Relaxed crystal structures

YFe2H4 (I41/a), relaxed in r2SCAN:
{"group": "I4_1/a", "origin": 2, "cell": {"a": 5.515, "c": 8.168}, "sites": [["Y", "4a", 0, 0.25, 0.125], ["Fe", "8d", 0, 0, 0.5], ["H", "16f", 0.2058, 0.919, 0.0742]]}

YFe2H5 (P4/nmm), relaxed in r2SCAN:
{"group": "P4/nmm", "origin": 2, "cell": {"a": 4.75, "c": 6.012}, "sites": [["Y", "2b", 0.75, 0.25, 0.5], ["Fe", "2a", 0.75, 0.25, 0], ["Fe", "2c", 0.25, 0.25, 0.2264], ["H", "2c", 0.25, 0.25, 0.5007], ["H", "8j", 0.4919, 0.4919, 0.2011]]}

Y2Fe3S6 (C2/m), relaxed in r2SCAN:
{"group": "C2/m", "cell": {"a": 6.486, "b": 11.322, "c": 6.418, "beta": 109.96}, "sites": [["Y", "4g", 0, 0.1676, 0], ["Fe", "2c", 0, 0, 0.5], ["Fe", "4h", 0, 0.6722, 0.5], ["S", "4i", 0.2486, 0, 0.2862], ["S", "8j", 0.2615, 0.3289, 0.2718]]}

Y3Fe4S8 (C2), relaxed in r2SCAN:
{"group": "C2", "cell": {"a": 12.446, "b": 7.63, "c": 7.292, "beta": 122.96}, "sites": [["Y", "2a", 0, 0, 0], ["Y", "4c", 0.2476, 0.7541, 0.4959], ["Fe", "2a", 0, 0.5078, 0], ["Fe", "2b", 0, 0.49, 0.5], ["Fe", "4c", 0.2417, 0.2604, 0.9753], ["S", "4c", 0.007, 0.2673, 0.7562], ["S", "4c", 0.0129, 0.7373, 0.7599], ["S", "4c", 0.2399, 0.5043, 0.2229], ["S", "4c", 0.2432, 0.5077, 0.7567]]}

YMgFe2S4 (Ima2), relaxed in r2SCAN:
{"group": "Ima2", "cell": {"a": 7.524, "b": 10.41, "c": 7.259}, "sites": [["Y", "4a", 0, 0, 0], ["Mg", "4b", 0.25, 0.239, 0.2517], ["Fe", "4a", 0, 0, 0.5317], ["Fe", "4b", 0.25, 0.7255, 0.243], ["S", "4b", 0.25, 0.0118, 0.7346], ["S", "4b", 0.25, 0.5041, 0.7654], ["S", "8c", 0.007, 0.7394, 0.9954]]}

YFeS2 (I4122), relaxed in r2SCAN:
{"group": "I4_122", "cell": {"a": 8.386, "c": 9.399}, "sites": [["Y", "8f", 0.5038, 0.25, 0.125], ["Fe", "8f", 0.8557, 0.25, 0.125], ["S", "16g", 0.0023, 0.7172, 0.9102]]}

Y2MnFe3S6 (C2/m), relaxed in r2SCAN:
{"group": "C2/m", "cell": {"a": 6.559, "b": 11.285, "c": 6.208, "beta": 110.17}, "sites": [["Y", "4g", 0, 0.1672, 0], ["Mn", "2b", 0, 0.5, 0], ["Fe", "2c", 0, 0, 0.5], ["Fe", "4h", 0, 0.657, 0.5], ["S", "4i", 0.2672, 0, 0.2612], ["S", "8j", 0.2495, 0.3393, 0.2701]]}

YFe2S2 (P-3m1), relaxed in r2SCAN:
{"group": "P-3m1", "cell": {"a": 3.749, "c": 6.69}, "sites": [["Y", "1a", 0, 0, 0], ["Fe", "2d", "1/3", "2/3", 0.6036], ["S", "2d", "1/3", "2/3", 0.2511]]}

YMnFe4S4 (P2/m), relaxed in r2SCAN:
{"group": "P2/m", "cell": {"a": 6.337, "b": 3.768, "c": 6.651, "beta": 88.76}, "sites": [["Y", "1a", 0, 0, 0], ["Mn", "1e", 0.5, 0.5, 0], ["Fe", "2m", 0.3218, 0, 0.5846], ["Fe", "2n", 0.8367, 0.5, 0.6102], ["S", "2m", 0.3489, 0, 0.2327], ["S", "2n", 0.8228, 0.5, 0.2462]]}

YFe5PS3 (Pm), relaxed in r2SCAN:
{"group": "Pm", "cell": {"a": 6.48, "b": 3.794, "c": 6.522, "beta": 88.32}, "sites": [["Y", "1a", 0, 0, 0], ["Fe", "1b", 0.6029, 0.5, -0.0138], ["Fe", "1a", 0.322, 0, 0.5843], ["Fe", "1a", 0.6748, 0, 0.406], ["Fe", "1b", 0.8158, 0.5, 0.6168], ["Fe", "1b", 0.1606, 0.5, 0.3785], ["S", "1a", 0.3471, 0, 0.2287], ["S", "1a", 0.6333, 0, 0.7711], ["P", "1b", 0.8229, 0.5, 0.2564], ["S", "1b", 0.1623, 0.5, 0.7373]]}

Y2Fe9S8 (C2/m), relaxed in r2SCAN:
{"group": "C2/m", "cell": {"a": 12.471, "b": 7.648, "c": 6.631, "beta": 88.43}, "sites": [["Y", "4e", 0.25, 0.25, 0], ["Fe", "2a", 0, 0, 0], ["Fe", "8j", 0.9111, 0.2506, 0.5943], ["Fe", "4i", 0.1662, 0, 0.6035], ["Fe", "4i", 0.1618, 0.5, 0.6075], ["S", "8j", 0.9226, 0.244, 0.2382], ["S", "4i", 0.1619, 0, 0.2439], ["S", "4i", 0.1623, 0.5, 0.2455]]}
